Relaxed point defects in PbB2O4 (Ama2)

Each is one defect in a periodic cell, named by the atoms that it adds and removes. Nearby atoms may have rearranged, and its site needn't be the most stable one. Unless it was free, the lattice is the bulk crystal's, which may come from another functional.

One O vacancy (B32O63Pb16), relaxed in r2SCAN:
111
Lattice="-7.7128 -7.8012 0 7.7128 -7.8012 0 23.1385 0 9.2737" pbc="T T T"
B -0.19 -12.97 0.102
Pb -1.883 -7.799 0.115
Pb 5.739 -7.799 0.115
B -3.667 -5.169 0.102
B 0.342 -5.188 0.136
B 3.514 -5.188 0.136
B -3.418 -10.368 0.159
B -0.54 -10.362 0.154
B 4.396 -10.362 0.154
Pb 1.928 -7.682 0.218
B -0.439 -2.567 0.159
Pb -5.785 -7.211 0.337
O 1.928 -5.162 0.324
O -1.962 -10.29 0.571
O 5.818 -10.29 0.571
O 4.348 -13.211 1.432
O 0.275 -10.15 1.373
O 3.581 -10.15 1.373
O 8.006 -10.099 1.418
O 7.221 -5.41 1.432
O 3.563 -2.297 1.418
O -0.22 -5.466 1.459
O 4.076 -5.466 1.459
O 7.459 -7.797 1.949
O 11.823 -7.797 1.949
Pb 1.928 -12.033 1.987
O -0.16 -7.848 1.973
O 4.016 -7.848 1.973
Pb 9.641 -11.731 2.353
B 0.496 -9.099 2.371
B 3.36 -9.099 2.371
B 8.203 -8.998 2.373
B 11.079 -8.998 2.373
O 9.641 -8.601 2.391
B 7.277 -14.311 2.52
O 1.928 -8.835 2.521
B 4.292 -6.509 2.52
B 7.116 -6.505 2.529
B 12.166 -6.505 2.529
Pb 5.869 -11.555 2.683
Pb 5.701 -3.754 2.683
O 5.717 -6.383 2.964
O 13.565 -6.383 2.964
O 8.082 -14.064 3.736
O 3.488 -6.263 3.736
O 7.995 -6.224 3.661
O 11.287 -6.224 3.661
O 3.871 -9.433 3.765
O 7.829 -9.362 3.779
O 11.453 -9.362 3.779
O 15.411 -9.433 3.765
O 7.946 -11.733 4.265
O 11.336 -11.733 4.265
O 7.808 -3.928 4.252
O 11.474 -3.928 4.252
B 15.552 -10.438 4.707
Pb 9.641 -7.88 4.731
B 8.216 -5.253 4.743
B 11.066 -5.253 4.743
B 11.443 -2.637 4.707
B 11.064 -13.046 4.806
B 7.542 -10.431 4.812
B 11.74 -10.431 4.812
Pb 17.354 -7.808 4.76
B 15.931 -5.245 4.806
Pb 5.812 -8.035 4.854
Pb 13.47 -8.035 4.854
O 13.17 -10.399 4.99
O 13.825 -2.598 4.99
O 9.641 -5.285 5.118
O 17.354 -5.369 5.289
O 15.181 -13.31 6.012
O 11.814 -5.509 6.012
O 15.112 -5.47 6.033
O 19.596 -5.47 6.033
O 11.085 -10.194 6.123
O 15.698 -10.172 6.053
O 19.01 -10.172 6.053
O 15.91 -2.393 6.123
O 11.429 -7.84 6.562
O 15.609 -7.762 6.631
O 19.099 -7.762 6.631
O 23.279 -7.84 6.562
Pb 13.587 -11.598 6.869
Pb 13.408 -3.797 6.869
B 11.997 -6.567 7.022
B 22.711 -6.567 7.022
B 14.903 -6.539 7.012
B 19.804 -6.539 7.012
O 13.468 -6.808 7.144
O 21.239 -6.808 7.144
Pb 17.354 -11.805 7.249
B 23.658 -9.132 7.157
B 15.955 -9.049 7.216
B 18.752 -9.049 7.216
B 18.763 -1.331 7.157
Pb 17.354 -4.023 7.264
O 17.354 -9.256 7.526
O 25.067 -9.146 7.658
O 15.111 -9.376 8.34
O 19.596 -9.376 8.34
O 22.802 -9.382 8.344
O 19.618 -1.581 8.344
O 15.364 -6.172 8.425
O 19.344 -6.172 8.425
O 23.262 -6.229 8.379
O 26.872 -6.229 8.379
O 19.338 -11.687 8.918
O 22.918 -11.687 8.883
O 19.502 -3.886 8.883
O 23.083 -3.885 8.918
